Relaxed crystal structures

SrLaFeO4 (I4mm), relaxed in r2SCAN+U+rVV10:
{"group": "I4mm", "cell": {"a": 3.87, "c": 12.587}, "sites": [["Sr", "2a", 0, 0, 0.358], ["La", "2a", 0, 0, 0.6415], ["Fe", "2a", 0, 0, -0.0062], ["O", "2a", 0, 0, 0.1672], ["O", "2a", 0, 0, 0.8293], ["O", "4b", 0, 0.5, 1.0056]]}

SrFeGaO4 (P2/m), relaxed in r2SCAN+U+rVV10:
{"group": "P2/m", "cell": {"a": 5.01, "b": 3.11, "c": 11.623, "beta": 98.45}, "sites": [["Fe", "1a", 0, 0, 0], ["Fe", "1e", 0.5, 0.5, 0], ["Ga", "1g", 0.5, 0, 0.5], ["Ga", "1f", 0, 0.5, 0.5], ["Sr", "2m", 0.7531, 0, 0.2516], ["O", "2m", 0.3661, 0, 0.0921], ["O", "2n", 0.8659, 0.5, 0.0978], ["O", "2m", 0.1408, 0, 0.4125], ["O", "2n", 0.6398, 0.5, 0.4058]]}

SrFeScO4 (P-1), relaxed in r2SCAN+U+rVV10:
{"group": "P-1", "cell": {"a": 5.312, "b": 6.125, "c": 6.141, "alpha": 75.29, "beta": 89.9, "gamma": 81.38}, "sites": [["Sr", "2i", 0.1904, 0.4944, 0.2475], ["Fe", "2i", 0.2566, 0.9714, 0.3857], ["Sc", "2i", 0.2517, 0.0058, 0.8684], ["O", "2i", 0.0423, 0.1961, 0.5697], ["O", "2i", 0.0492, 0.1925, 0.0792], ["O", "2i", 0.4375, 0.8125, 0.1751], ["O", "2i", 0.4595, 0.8229, 0.6652]]}

SrFeScO4 (P21/m), relaxed in r2SCAN+U+rVV10:
{"group": "P2_1/m", "cell": {"a": 5.328, "b": 6.089, "c": 6.119, "beta": 106.07}, "sites": [["Fe", "2a", 0, 0, 0], ["Sc", "2e", 0.4841, 0.25, 0.9699], ["Sr", "2e", 0.7031, 0.25, 0.4979], ["O", "4f", 0.3943, 0.0046, 0.1979], ["O", "2e", 0.8839, 0.25, 0.169], ["O", "2e", 0.9074, 0.75, 0.1858]]}

SrFeScO4 (Pmn21), relaxed in r2SCAN+U+rVV10:
{"group": "Pmn2_1", "cell": {"a": 5.522, "b": 7.655, "c": 5.105}, "sites": [["Sc", "2a", 0, 1.0392, 0], ["Fe", "2a", 0, 0.2437, 0.4599], ["Sr", "2a", 0, 0.5833, 0.8003], ["O", "2a", 0, 0.2591, 0.8197], ["O", "2a", 0, 0.4724, 0.3438], ["O", "4b", 0.2514, 0.1139, 0.3059]]}

Sr2FeO3Br (I4mm), relaxed in r2SCAN+U+rVV10:
{"group": "I4mm", "cell": {"a": 3.88, "c": 16.665}, "sites": [["Fe", "2a", 0, 0, 0], ["Sr", "2a", 0, 0, 0.6006], ["Sr", "2a", 0, 0, 0.3837], ["O", "2a", 0, 0, 0.1113], ["O", "4b", 0, 0.5, 0.9759], ["Br", "2a", 0, 0, 0.7882]]}

Sr2FeO3I (I4mm), relaxed in r2SCAN+U+rVV10:
{"group": "I4mm", "cell": {"a": 3.913, "c": 17.747}, "sites": [["Fe", "2a", 0, 0, 0], ["Sr", "2a", 0, 0, 0.5947], ["Sr", "2a", 0, 0, 0.3924], ["O", "2a", 0, 0, 0.104], ["O", "4b", 0, 0.5, 0.9779], ["I", "2a", 0, 0, 0.7843]]}

SrFeScO4 (C2/m), relaxed in r2SCAN+U+rVV10:
{"group": "C2/m", "cell": {"a": 10.222, "b": 3.145, "c": 10.39, "beta": 89}, "sites": [["Fe", "4i", 0.1362, 0, 0.0683], ["Sc", "4i", 0.136, 0, 0.428], ["Sr", "4i", 0.3896, 0, 0.2399], ["O", "4i", 0.0713, 0, 0.2426], ["O", "2b", 0, 0.5, 0], ["O", "2d", 0, 0.5, 0.5], ["O", "4i", 0.2375, 0, 0.9003], ["O", "4i", 0.2334, 0, 0.6067]]}

SrFeAlO4 (C2/m), relaxed in r2SCAN+U+rVV10:
{"group": "C2/m", "cell": {"a": 9.878, "b": 3.046, "c": 10.041, "beta": 90.53}, "sites": [["Fe", "4i", 0.137, 0, 0.0745], ["Al", "4i", 0.1428, 0, 0.4331], ["Sr", "4i", 0.3928, 0, 0.254], ["O", "4i", 0.0822, 0, 0.2608], ["O", "2b", 0, 0.5, 0], ["O", "2d", 0, 0.5, 0.5], ["O", "4i", 0.2333, 0, 0.8968], ["O", "4i", 0.237, 0, 0.5961]]}
